Relaxed structures from a DFT study of Te on Si's site at the coherent twin boundary on (111) in Si (Fd-3m)

They can include metastable forms, forms that only their symmetry keeps from distorting, and reference structures, such as a clean host or a free molecule. Many lattices were held, and may come from another functional. Learned potentials proposed many of the starting structures, and made any amorphous part.

A periodic cell with the fault and a point defect at one site (287 Si and 1 Te atoms), relaxed in r2SCAN:
288
Lattice="11.54 -6.6626 0 0 13.3252 0 0 0 37.7229" pbc="T T T"
Si 9.611 -3.329 2.335
Si 3.847 -0.047 2.312
Si 7.699 -0.001 2.334
Si 11.534 0.007 2.334
Si 9.622 3.334 2.334
Si 1.882 3.357 2.312
Si 5.813 3.358 2.31
Si 3.847 6.671 2.334
Si 7.697 6.669 2.334
Si 11.533 6.661 2.334
Si 1.921 9.991 2.335
Si 5.772 9.988 2.334
Si 3.848 2.223 2.842
Si 7.692 -4.441 3.123
Si 11.528 -4.445 3.116
Si 5.779 -1.118 3.116
Si 9.621 -1.111 3.124
Si 7.704 2.218 3.116
Si 11.538 2.223 3.123
Si 1.919 5.566 3.116
Si 5.771 5.566 3.116
Si 9.611 5.551 3.124
Si 3.846 8.89 3.124
Si 1.913 12.209 3.116
Si 11.478 -4.424 5.467
Si 5.779 -1.173 5.466
Si 9.606 -1.109 5.478
Te 3.845 2.222 5.493
Si 7.745 2.238 5.467
Si 11.537 2.221 5.477
Si 1.872 5.594 5.466
Si 5.809 5.59 5.467
Si 9.617 5.554 5.48
Si 3.842 8.875 5.478
Si 7.691 8.882 5.477
Si 1.907 12.155 5.467
Si 7.706 -2.237 6.272
Si 11.523 -2.217 6.27
Si 9.63 1.102 6.269
Si 7.697 4.445 6.27
Si 11.521 4.427 6.271
Si 1.915 7.794 6.272
Si 5.769 7.79 6.268
Si 9.593 7.765 6.271
Si 3.841 11.09 6.27
Si 1.663 0.962 6.36
Si 6.025 0.955 6.36
Si 3.837 4.74 6.36
Si 7.687 -2.225 8.623
Si 11.527 -2.219 8.624
Si 9.612 1.11 8.622
Si 7.694 4.443 8.624
Si 11.534 4.437 8.623
Si 1.915 7.771 8.623
Si 5.766 7.771 8.622
Si 9.609 7.772 8.623
Si 3.84 11.094 8.624
Si 1.903 1.1 8.675
Si 5.777 1.099 8.673
Si 3.84 4.455 8.674
Si 9.606 -3.335 9.413
Si 3.84 -0.011 9.413
Si 7.704 -0.013 9.428
Si 11.533 0.001 9.413
Si 1.909 3.333 9.414
Si 5.77 3.332 9.412
Si 9.613 3.328 9.412
Si 11.515 6.649 9.429
Si 3.84 6.68 9.428
Si 7.688 6.664 9.412
Si 1.913 9.988 9.412
Si 5.767 9.989 9.412
Si 9.611 -3.335 11.786
Si 3.84 -0.004 11.787
Si 7.695 -0.009 11.798
Si 11.535 -0.002 11.786
Si 1.916 3.329 11.787
Si 5.764 3.329 11.786
Si 9.61 3.327 11.785
Si 3.839 6.67 11.798
Si 7.686 6.66 11.786
Si 11.524 6.654 11.798
Si 1.916 9.992 11.786
Si 5.765 9.992 11.786
Si 7.689 -2.229 12.579
Si 11.532 -2.222 12.574
Si 1.914 1.106 12.571
Si 5.766 1.106 12.57
Si 9.615 1.109 12.578
Si 3.84 4.442 12.571
Si 7.688 4.44 12.573
Si 11.532 4.434 12.578
Si 1.914 7.774 12.579
Si 5.767 7.774 12.578
Si 9.605 7.771 12.578
Si 3.841 11.1 12.574
Si 7.69 -2.225 14.931
Si 11.536 -2.222 14.928
Si 1.919 1.109 14.925
Si 5.766 1.109 14.925
Si 9.614 1.109 14.93
Si 3.843 4.44 14.925
Si 7.689 4.44 14.927
Si 11.535 4.438 14.93
Si 1.918 7.773 14.931
Si 5.768 7.773 14.93
Si 9.61 7.772 14.931
Si 3.843 11.103 14.928
Si 11.536 -4.444 15.71
Si 5.766 -1.112 15.71
Si 9.613 -1.112 15.712
Si 3.842 2.219 15.709
Si 7.689 2.219 15.71
Si 11.536 2.219 15.718
Si 1.919 5.551 15.711
Si 5.766 5.551 15.71
Si 9.612 5.55 15.712
Si 3.843 8.882 15.712
Si 7.689 8.882 15.717
Si 1.919 12.213 15.71
Si 11.538 -4.443 18.066
Si 5.768 -1.111 18.065
Si 9.615 -1.111 18.067
Si 3.844 2.22 18.065
Si 7.691 2.22 18.065
Si 11.537 2.22 18.071
Si 1.921 5.551 18.066
Si 5.767 5.551 18.065
Si 9.614 5.551 18.067
Si 3.844 8.883 18.067
Si 7.691 8.883 18.07
Si 1.921 12.214 18.065
Si 3.844 0 18.85
Si 1.921 3.331 18.85
Si 5.767 3.331 18.85
Si 3.845 6.662 18.85
Si 9.615 -3.332 18.851
Si 7.691 0 18.85
Si 11.538 -0.001 18.851
Si 9.613 3.331 18.851
Si 7.691 6.661 18.851
Si 11.538 6.662 18.85
Si 1.921 9.994 18.851
Si 5.767 9.994 18.851
Si 5.769 -3.331 21.206
Si 9.616 -3.331 21.206
Si -0.001 0 21.205
Si 3.846 0 21.204
Si 7.692 0 21.205
Si 1.923 3.331 21.205
Si 5.769 3.331 21.205
Si 9.615 3.331 21.206
Si -0.001 6.662 21.206
Si 3.846 6.663 21.205
Si 7.692 6.662 21.206
Si 1.923 9.994 21.206
Si 9.616 -5.552 21.989
Si 3.846 -2.22 21.99
Si 7.693 -2.221 21.989
Si 1.923 1.11 21.989
Si 5.769 1.111 21.989
Si 9.616 1.11 21.989
Si -0.001 4.441 21.99
Si 3.846 4.442 21.989
Si 7.692 4.442 21.99
Si 1.923 7.773 21.989
Si 5.769 7.773 21.989
Si -0.001 11.104 21.989
Si 9.617 -5.551 24.344
Si 3.847 -2.22 24.344
Si 7.694 -2.22 24.344
Si 1.924 1.112 24.344
Si 5.77 1.111 24.344
Si 9.617 1.111 24.344
Si 0 4.443 24.344
Si 3.847 4.443 24.344
Si 7.693 4.443 24.344
Si 1.924 7.774 24.344
Si 5.77 7.774 24.344
Si 0 11.106 24.344
Si 7.694 -4.441 25.127
Si 1.924 -1.109 25.127
Si 5.77 -1.109 25.127
Si 9.617 -1.109 25.127
Si 0 2.222 25.127
Si 3.847 2.222 25.127
Si 7.693 2.222 25.127
Si 1.924 5.553 25.127
Si 5.77 5.553 25.127
Si 9.617 5.553 25.127
Si 0 8.885 25.127
Si 3.847 8.885 25.127
Si 7.695 -4.44 27.48
Si 1.925 -1.108 27.48
Si 5.771 -1.108 27.48
Si 9.618 -1.108 27.48
Si 0.002 2.223 27.48
Si 3.848 2.223 27.48
Si 7.694 2.223 27.48
Si 1.924 5.554 27.48
Si 5.771 5.554 27.48
Si 9.618 5.554 27.48
Si 0.001 8.886 27.48
Si 3.848 8.886 27.48
Si 5.771 -3.329 28.267
Si 9.618 -3.329 28.267
Si 0.002 0.002 28.266
Si 3.848 0.002 28.268
Si 7.694 0.002 28.266
Si 1.925 3.333 28.267
Si 5.771 3.333 28.268
Si 9.618 3.333 28.267
Si 0.001 6.665 28.267
Si 3.848 6.664 28.266
Si 7.694 6.665 28.267
Si 1.925 9.996 28.267
Si 5.772 -3.329 30.641
Si 9.619 -3.329 30.64
Si 0.003 0.003 30.639
Si 3.849 0.003 30.641
Si 7.695 0.003 30.638
Si 1.926 3.334 30.641
Si 5.772 3.334 30.641
Si 9.619 3.334 30.64
Si 0.002 6.665 30.641
Si 3.849 6.664 30.639
Si 7.695 6.666 30.64
Si 1.925 9.997 30.64
Si 7.696 -4.439 31.428
Si 1.926 -1.107 31.427
Si 5.773 -1.107 31.427
Si 9.618 -1.107 31.425
Si 0.003 2.224 31.427
Si 3.849 2.224 31.429
Si 7.696 2.223 31.427
Si 1.926 5.555 31.427
Si 5.772 5.555 31.427
Si 9.621 5.556 31.425
Si 0.002 8.886 31.428
Si 3.849 8.885 31.425
Si 7.696 -4.439 33.781
Si 1.926 -1.108 33.78
Si 5.773 -1.108 33.78
Si 9.616 -1.106 33.777
Si 0.002 2.224 33.78
Si 3.849 2.224 33.783
Si 7.696 2.224 33.78
Si 1.925 5.556 33.78
Si 5.773 5.556 33.78
Si 9.622 5.557 33.777
Si 0.002 8.887 33.781
Si 3.849 8.884 33.777
Si 9.62 -5.549 34.564
Si 3.849 -2.222 34.557
Si 7.696 -2.218 34.564
Si 11.539 -2.215 34.557
Si 1.925 1.113 34.564
Si 5.774 1.113 34.564
Si 9.619 1.114 34.564
Si 3.849 4.446 34.564
Si 7.7 4.447 34.556
Si 1.926 7.776 34.564
Si 5.773 7.776 34.564
Si 0.003 11.108 34.564
Si 9.618 -5.549 36.919
Si 7.694 -2.219 36.919
Si 11.53 -2.211 36.908
Si 1.922 1.112 36.92
Si 5.775 1.111 36.92
Si 9.619 1.114 36.919
Si 3.848 4.449 36.92
Si 7.707 4.452 36.907
Si 1.924 7.776 36.919
Si 5.772 7.776 36.919
Si 0.002 11.107 36.919
Si 3.849 11.094 36.908
Si 11.539 -6.661 37.703
Si 5.773 -3.331 37.702
Si 9.616 -3.329 37.702
Si 3.848 -0.007 37.683
Si 7.698 0.001 37.703
Si 1.916 3.339 37.683
Si 5.78 3.339 37.682
Si 9.62 3.334 37.702
Si 0 6.668 37.701
Si 3.848 6.669 37.703
Si 7.696 6.667 37.702
Si 1.924 9.995 37.702

A periodic cell with the fault and a point defect at one site (287 Si and 1 Te atoms), relaxed in r2SCAN:
288
Lattice="11.54 -6.6626 0 0 13.3252 0 0 0 37.7229" pbc="T T T"
Si 3.849 -0.302 2.243
Si 1.663 3.485 2.243
Si 6.026 3.479 2.241
Si 9.598 -3.326 2.336
Si 7.703 -0.006 2.335
Si 11.522 0.015 2.333
Si 9.634 3.337 2.334
Si 3.846 6.675 2.335
Si 7.706 6.675 2.334
Si 11.531 6.657 2.336
Si 1.919 9.976 2.336
Si 5.773 9.971 2.333
Si 11.484 -4.46 3.139
Si 5.815 -1.154 3.139
Si 9.622 -1.114 3.127
Te 3.845 2.22 3.111
Si 7.749 2.201 3.139
Si 11.537 2.22 3.128
Si 9.61 5.549 3.125
Si 1.908 5.613 3.139
Si 5.78 5.61 3.139
Si 3.846 8.89 3.127
Si 7.691 8.881 3.129
Si 1.879 12.176 3.139
Si 11.523 -4.439 5.49
Si 5.767 -1.126 5.49
Si 9.607 -1.11 5.481
Si 7.7 2.224 5.49
Si 11.535 2.22 5.482
Si 1.908 5.559 5.49
Si 5.775 5.557 5.49
Si 9.616 5.553 5.481
Si 3.842 8.876 5.481
Si 7.689 8.881 5.482
Si 1.917 12.2 5.49
Si 3.839 2.217 5.76
Si 7.693 -2.229 6.271
Si 11.528 -2.22 6.271
Si 1.875 1.083 6.295
Si 5.805 1.084 6.292
Si 9.617 1.107 6.271
Si 7.695 4.443 6.272
Si 11.531 4.435 6.271
Si 3.841 4.486 6.292
Si 1.916 7.778 6.271
Si 5.767 7.776 6.271
Si 9.605 7.769 6.271
Si 3.841 11.094 6.271
Si 7.688 -2.227 8.624
Si 11.531 -2.222 8.624
Si 1.907 1.102 8.644
Si 5.772 1.102 8.643
Si 9.612 1.107 8.624
Si 3.84 4.449 8.643
Si 7.689 4.44 8.624
Si 11.532 4.437 8.624
Si 1.915 7.773 8.624
Si 5.764 7.772 8.624
Si 9.608 7.769 8.624
Si 3.84 11.098 8.624
Si 9.609 -3.336 9.41
Si 3.84 -0.007 9.409
Si 7.698 -0.011 9.421
Si 11.534 -0.002 9.411
Si 1.913 3.33 9.409
Si 5.766 3.33 9.409
Si 9.61 3.327 9.41
Si 3.839 6.674 9.42
Si 7.686 6.66 9.41
Si 11.521 6.652 9.422
Si 1.915 9.991 9.41
Si 5.764 9.991 9.411
Si 9.61 -3.335 11.783
Si 3.841 -0.003 11.783
Si 7.691 -0.005 11.791
Si 11.534 -0.002 11.784
Si 1.917 3.329 11.783
Si 5.765 3.329 11.783
Si 9.611 3.328 11.783
Si 3.84 6.664 11.791
Si 7.687 6.66 11.783
Si 11.53 6.658 11.792
Si 1.917 9.992 11.783
Si 5.765 9.991 11.784
Si 7.688 -2.226 12.573
Si 11.533 -2.223 12.57
Si 1.917 1.108 12.57
Si 5.765 1.108 12.57
Si 9.613 1.108 12.574
Si 3.841 4.44 12.57
Si 7.688 4.439 12.57
Si 11.533 4.437 12.574
Si 1.916 7.772 12.573
Si 5.766 7.772 12.574
Si 9.609 7.771 12.574
Si 3.841 11.101 12.57
Si 7.69 -2.223 14.926
Si 11.536 -2.223 14.923
Si 1.92 1.109 14.923
Si 5.766 1.109 14.924
Si 9.614 1.109 14.926
Si 3.843 4.44 14.923
Si 7.689 4.44 14.923
Si 11.536 4.439 14.926
Si 1.919 7.772 14.926
Si 5.767 7.772 14.926
Si 9.612 7.772 14.926
Si 3.843 11.103 14.923
Si 11.536 -4.443 15.707
Si 5.766 -1.112 15.707
Si 9.613 -1.112 15.708
Si 3.843 2.219 15.707
Si 7.69 2.219 15.707
Si 11.536 2.219 15.711
Si 1.92 5.551 15.707
Si 5.766 5.55 15.707
Si 9.613 5.55 15.708
Si 3.843 8.882 15.708
Si 7.69 8.882 15.711
Si 1.92 12.213 15.707
Si 11.538 -4.443 18.062
Si 5.768 -1.111 18.062
Si 9.615 -1.112 18.062
Si 3.844 2.22 18.062
Si 7.691 2.22 18.062
Si 11.538 2.22 18.064
Si 1.921 5.551 18.062
Si 5.768 5.551 18.062
Si 9.614 5.551 18.062
Si 3.845 8.883 18.062
Si 7.691 8.882 18.064
Si 1.921 12.214 18.062
Si 9.615 -3.332 18.847
Si 3.844 -0.001 18.846
Si 7.691 -0.001 18.846
Si 11.538 -0.001 18.847
Si 1.921 3.33 18.846
Si 5.768 3.33 18.846
Si 9.614 3.33 18.847
Si 3.844 6.662 18.846
Si 7.691 6.661 18.847
Si 11.538 6.662 18.846
Si 1.921 9.993 18.847
Si 5.768 9.993 18.847
Si 5.769 -3.332 21.201
Si 9.616 -3.332 21.201
Si 3.846 -0.001 21.2
Si 7.692 -0.001 21.201
Si 1.922 3.33 21.2
Si 5.769 3.33 21.201
Si 9.615 3.33 21.201
Si -0.001 6.662 21.201
Si 3.846 6.662 21.201
Si 7.692 6.662 21.201
Si 11.539 6.662 21.2
Si 1.923 9.993 21.201
Si 9.616 -5.553 21.985
Si 3.846 -2.221 21.985
Si 7.692 -2.221 21.985
Si 1.922 1.11 21.985
Si 5.769 1.11 21.985
Si 9.616 1.11 21.985
Si -0.001 4.441 21.985
Si 3.846 4.441 21.985
Si 7.692 4.441 21.985
Si 1.923 7.772 21.985
Si 5.769 7.772 21.985
Si -0.001 11.104 21.985
Si 9.617 -5.553 24.339
Si 3.847 -2.222 24.339
Si 7.694 -2.221 24.34
Si 1.923 1.11 24.339
Si 5.77 1.11 24.339
Si 9.617 1.11 24.34
Si 0 4.441 24.339
Si 3.847 4.441 24.339
Si 7.694 4.441 24.339
Si 1.924 7.772 24.34
Si 5.77 7.772 24.34
Si 0 11.104 24.34
Si 7.694 -4.442 25.123
Si 1.924 -1.111 25.123
Si 5.77 -1.111 25.123
Si 9.617 -1.111 25.123
Si 0 2.221 25.123
Si 3.847 2.22 25.123
Si 7.693 2.221 25.123
Si 1.923 5.551 25.123
Si 5.77 5.551 25.123
Si 9.617 5.552 25.123
Si 0 8.883 25.123
Si 3.847 8.883 25.123
Si 7.695 -4.442 27.475
Si 1.926 -1.111 27.475
Si 5.771 -1.111 27.475
Si 9.618 -1.111 27.476
Si 0.002 2.221 27.475
Si 3.849 2.221 27.476
Si 7.695 2.221 27.475
Si 1.925 5.552 27.475
Si 5.772 5.552 27.475
Si 9.618 5.552 27.475
Si 0.002 8.883 27.475
Si 3.848 8.883 27.476
Si 5.772 -3.332 28.263
Si 9.618 -3.332 28.263
Si 0.002 0 28.26
Si 3.848 0 28.264
Si 7.694 0 28.26
Si 1.925 3.331 28.264
Si 5.772 3.331 28.264
Si 9.619 3.331 28.263
Si 0.002 6.663 28.263
Si 3.848 6.662 28.26
Si 7.695 6.663 28.263
Si 1.925 9.994 28.263
Si 5.772 -3.332 30.637
Si 9.619 -3.332 30.637
Si 0.005 0.001 30.632
Si 3.849 0.001 30.637
Si 7.694 0.002 30.632
Si 1.926 3.331 30.637
Si 5.773 3.332 30.637
Si 9.62 3.332 30.636
Si 0.002 6.663 30.637
Si 3.85 6.66 30.632
Si 7.697 6.663 30.636
Si 1.926 9.994 30.637
Si 7.696 -4.442 31.424
Si 1.926 -1.11 31.423
Si 5.773 -1.11 31.423
Si 9.616 -1.109 31.419
Si 0.003 2.221 31.423
Si 3.85 2.221 31.426
Si 7.696 2.221 31.423
Si 1.927 5.552 31.423
Si 5.773 5.553 31.423
Si 9.623 5.555 31.419
Si 0.003 8.884 31.424
Si 3.849 8.88 31.419
Si 7.696 -4.441 33.778
Si 1.926 -1.111 33.776
Si 5.774 -1.111 33.775
Si 9.612 -1.106 33.769
Si 0.001 2.222 33.776
Si 3.849 2.221 33.781
Si 7.698 2.222 33.775
Si 1.925 5.555 33.775
Si 5.774 5.554 33.775
Si 9.627 5.557 33.769
Si 0.003 8.884 33.778
Si 3.849 8.876 33.769
Si 11.535 -2.215 34.544
Si 7.705 4.447 34.545
Si 3.85 11.096 34.544
Si 9.62 -5.551 34.561
Si 7.696 -2.22 34.561
Si 1.925 1.111 34.561
Si 5.775 1.111 34.558
Si 9.619 1.111 34.56
Si 3.85 4.444 34.558
Si 1.926 7.774 34.561
Si 5.773 7.773 34.56
Si 0.004 11.105 34.561
Si 9.615 -5.551 36.916
Si 7.696 -2.224 36.916
Si 11.524 -2.21 36.899
Si 1.917 1.106 36.917
Si 5.779 1.106 36.914
Si 9.622 1.111 36.916
Si 3.848 4.451 36.914
Si 7.713 4.453 36.899
Si 1.922 7.777 36.916
Si 5.774 7.777 36.916
Si 0 11.102 36.916
Si 3.848 11.085 36.899
Si 5.786 3.34 37.648
Si 5.773 -3.33 37.702
Si 9.618 -3.333 37.704
Si 3.848 -0.017 37.652
Si 7.702 -0.004 37.702
Si 1.91 3.341 37.652
Si 9.618 3.33 37.702
Si 0.002 6.664 37.702
Si 3.848 6.671 37.702
Si 7.693 6.664 37.702
Si 11.534 6.659 37.703
Si 1.923 9.995 37.704

A periodic cell with the fault and a point defect at one site (287 Si and 1 Te atoms), relaxed in r2SCAN:
288
Lattice="11.54 -6.6626 0 0 13.3252 0 0 0 37.7229" pbc="T T T"
Si 9.606 -3.27 -0.002
Si 3.905 -0.019 -0.003
Si 9.577 3.294 -0.002
Si 1.937 3.389 -0.002
Si 7.64 6.645 -0.002
Si 1.972 9.952 -0.002
Si 9.607 -3.325 2.349
Si 3.858 0.003 2.348
Si 7.693 -0.001 2.343
Si 1.932 3.336 2.349
Si 5.775 3.332 2.34
Si 9.615 3.318 2.349
Si 0 6.654 2.341
Si 3.848 6.66 2.343
Si 7.682 6.665 2.349
Si 1.926 9.979 2.349
Si 5.765 9.994 2.341
Si -0.001 13.322 2.623
Si 5.775 -1.114 3.131
Si 9.614 -1.106 3.132
Si 3.853 2.222 3.131
Si 7.689 2.214 3.132
Si 5.764 5.548 3.131
Si 1.925 5.555 3.131
Si -0.001 8.874 3.131
Si 3.851 8.876 3.132
Si 7.686 8.884 3.131
Si -0.001 2.266 3.154
Si 9.574 5.525 3.156
Si 1.965 12.188 3.154
Si 11.538 -4.434 5.505
Si 5.77 -1.114 5.486
Si 9.613 -1.112 5.487
Si 3.848 2.219 5.485
Si 7.69 2.216 5.487
Si 11.538 2.214 5.485
Si 5.766 5.549 5.487
Si 9.605 5.543 5.507
Si 1.922 5.551 5.486
Si 3.846 8.878 5.487
Si 7.689 8.882 5.485
Si 1.93 12.206 5.505
Si 7.692 -2.224 6.269
Si 11.537 -2.21 6.28
Si 1.925 1.109 6.267
Si 5.768 1.107 6.268
Si 9.614 1.107 6.268
Si 3.844 4.439 6.268
Si 7.679 4.431 6.281
Si 11.538 4.434 6.268
Si 1.922 7.77 6.269
Si 5.768 7.769 6.269
Si 9.611 7.772 6.268
Si 3.856 11.094 6.28
Si 7.692 -2.224 8.622
Si 11.538 -2.22 8.629
Si 1.922 1.107 8.621
Si 5.767 1.107 8.622
Si 9.614 1.108 8.622
Si 3.844 4.438 8.622
Si 7.687 4.436 8.63
Si 11.538 4.437 8.622
Si 1.921 7.77 8.622
Si 5.768 7.769 8.622
Si 9.613 7.77 8.622
Si 3.849 11.098 8.629
Si 9.614 -3.334 9.41
Si 3.845 -0.004 9.409
Si 7.691 -0.003 9.409
Si 11.538 0 9.413
Si 1.921 3.328 9.409
Si 5.765 3.326 9.413
Si 9.614 3.328 9.41
Si 3.845 6.659 9.409
Si 7.691 6.659 9.41
Si 11.538 6.659 9.407
Si 1.922 9.99 9.409
Si 5.771 9.989 9.413
Si 9.616 -3.334 11.783
Si 3.846 -0.002 11.783
Si 7.693 -0.002 11.782
Si 1.923 3.329 11.783
Si 5.768 3.328 11.786
Si 9.616 3.329 11.783
Si -0.001 6.662 11.785
Si 3.846 6.66 11.782
Si 7.693 6.66 11.783
Si 1.923 9.991 11.783
Si 5.771 9.99 11.785
Si -0.001 13.323 11.781
Si 7.693 -2.223 12.571
Si 1.923 1.108 12.569
Si 5.769 1.107 12.571
Si 9.615 1.109 12.571
Si -0.001 4.44 12.57
Si 3.845 4.439 12.571
Si 7.692 4.439 12.569
Si 1.923 7.771 12.571
Si 5.769 7.77 12.571
Si 9.616 7.77 12.57
Si -0.001 11.102 12.569
Si 3.847 11.101 12.569
Si 9.618 -5.554 14.922
Si 3.848 -2.223 14.922
Si 7.695 -2.222 14.924
Si 1.924 1.109 14.922
Si 5.771 1.108 14.924
Si 9.617 1.109 14.924
Si 0.001 4.44 14.922
Si 3.847 4.44 14.924
Si 7.694 4.44 14.922
Si 1.925 7.772 14.923
Si 5.771 7.771 14.923
Si 0.001 11.103 14.922
Si 7.694 -4.443 15.706
Si 1.924 -1.112 15.706
Si 5.771 -1.112 15.707
Si 9.618 -1.112 15.707
Si 0.001 2.22 15.706
Si 3.847 2.219 15.706
Si 7.694 2.22 15.707
Si 1.924 5.551 15.707
Si 5.771 5.55 15.707
Si 9.617 5.551 15.706
Si 0.001 8.882 15.706
Si 3.848 8.882 15.707
Si 7.695 -4.442 18.061
Si 1.925 -1.111 18.06
Si 5.771 -1.111 18.061
Si 9.618 -1.111 18.061
Si 0.002 2.22 18.061
Si 3.848 2.22 18.061
Si 7.695 2.22 18.061
Si 1.925 5.551 18.061
Si 5.772 5.551 18.061
Si 9.618 5.551 18.061
Si 0.002 8.883 18.061
Si 3.848 8.883 18.061
Si 5.772 -3.332 18.845
Si 9.618 -3.332 18.845
Si 0.002 -0.001 18.845
Si 3.848 -0.001 18.845
Si 7.695 -0.001 18.845
Si 1.925 3.331 18.845
Si 5.772 3.331 18.845
Si 9.618 3.331 18.845
Si 0.001 6.662 18.845
Si 3.848 6.662 18.845
Si 7.695 6.662 18.845
Si 1.925 9.993 18.845
Si 5.771 -3.331 21.2
Si 9.618 -3.331 21.2
Si 0.002 0 21.199
Si 3.848 0 21.2
Si 7.695 0 21.199
Si 1.925 3.331 21.2
Si 5.772 3.332 21.2
Si 9.619 3.331 21.2
Si 0.002 6.662 21.2
Si 3.848 6.663 21.199
Si 7.695 6.663 21.199
Si 1.925 9.994 21.2
Si 9.618 -5.552 21.983
Si 3.848 -2.221 21.984
Si 7.695 -2.221 21.983
Si 1.925 1.11 21.984
Si 5.772 1.111 21.983
Si 9.619 1.11 21.983
Si 0.002 4.442 21.984
Si 3.849 4.442 21.983
Si 7.696 4.442 21.984
Si 1.925 7.773 21.983
Si 5.772 7.773 21.983
Si 0.002 11.105 21.984
Si 9.619 -5.551 24.338
Si 3.849 -2.22 24.339
Si 7.696 -2.22 24.337
Si 1.926 1.111 24.338
Si 5.773 1.112 24.337
Si 9.62 1.111 24.337
Si 0.003 4.442 24.339
Si 3.85 4.442 24.337
Si 7.697 4.443 24.338
Si 1.926 7.774 24.337
Si 5.773 7.774 24.337
Si 0.003 11.105 24.338
Si 7.696 -4.441 25.121
Si 1.926 -1.109 25.122
Si 5.773 -1.109 25.121
Si 9.619 -1.11 25.121
Si 0.003 2.221 25.122
Si 3.85 2.222 25.12
Si 7.697 2.222 25.121
Si 1.927 5.553 25.121
Si 5.773 5.554 25.121
Si 9.62 5.554 25.122
Si 0.003 8.884 25.121
Si 3.849 8.884 25.121
Si 7.697 -4.44 27.474
Si 1.927 -1.108 27.476
Si 5.775 -1.107 27.473
Si 9.62 -1.109 27.473
Si 0.004 2.222 27.475
Si 3.852 2.223 27.473
Si 7.699 2.222 27.473
Si 1.929 5.553 27.473
Si 5.774 5.555 27.473
Si 9.621 5.555 27.475
Si 0.004 8.885 27.474
Si 3.85 8.885 27.473
Si 5.772 -3.328 28.257
Si 9.621 -3.329 28.261
Si 0.004 0.002 28.265
Si 3.851 0.002 28.261
Si 7.698 0.002 28.262
Si 1.928 3.332 28.261
Si 5.777 3.334 28.257
Si 9.621 3.334 28.261
Si 0.005 6.662 28.257
Si 3.851 6.664 28.262
Si 7.697 6.665 28.262
Si 1.928 9.996 28.262
Si 5.768 -3.325 30.627
Si 9.621 -3.327 30.634
Si 0.006 0.002 30.639
Si 3.855 0.003 30.634
Si 7.699 0.002 30.636
Si 1.931 3.335 30.633
Si 5.783 3.338 30.628
Si 9.622 3.332 30.634
Si 0.006 6.657 30.627
Si 3.852 6.665 30.636
Si 7.697 6.666 30.634
Si 1.93 9.994 30.634
Si 7.691 -4.434 31.409
Si 1.931 -1.109 31.419
Si 5.776 -1.108 31.421
Si 9.622 -1.108 31.422
Si 0.006 2.225 31.419
Si 3.86 2.228 31.409
Si 7.7 2.223 31.422
Si 1.929 5.554 31.422
Si 5.776 5.555 31.422
Si 9.621 5.554 31.421
Si 0.006 8.877 31.409
Si 3.852 8.886 31.422
Si 7.681 -4.43 33.761
Si 1.936 -1.113 33.774
Si 5.778 -1.108 33.775
Si 9.619 -1.106 33.776
Si 0.005 2.231 33.773
Si 3.869 2.233 33.76
Si 7.697 2.219 33.776
Si 9.614 5.549 33.775
Si 1.931 5.556 33.775
Si 5.771 5.554 33.776
Si 0.005 8.865 33.761
Si 3.853 8.881 33.775
Si 9.607 -5.542 34.509
Si 1.942 1.12 34.509
Si 0.005 11.09 34.511
Si 3.859 -2.224 34.561
Si 7.699 -2.217 34.562
Si 5.776 1.11 34.562
Si 9.619 1.113 34.564
Si 3.85 4.445 34.562
Si 7.691 4.439 34.561
Si 0.004 4.451 34.561
Si 1.93 7.774 34.562
Si 5.774 7.772 34.564
Si 9.357 -5.396 36.822
Si 2.179 1.256 36.825
Si 0.008 10.806 36.825
Si 3.861 -2.226 36.916
Si 7.679 -2.205 36.915
Si 5.791 1.116 36.916
Si 9.616 1.093 36.919
Si 7.688 4.438 36.916
Si 0.003 4.454 36.916
Si 3.864 4.455 36.916
Si 1.93 7.751 36.915
Si 5.754 7.779 36.919
Si 5.779 -3.334 37.709
Si 7.694 0.001 37.712
Si 5.768 3.328 37.708
Si 0.003 6.669 37.709
Si 3.847 6.66 37.712
Te 11.539 6.662 37.696
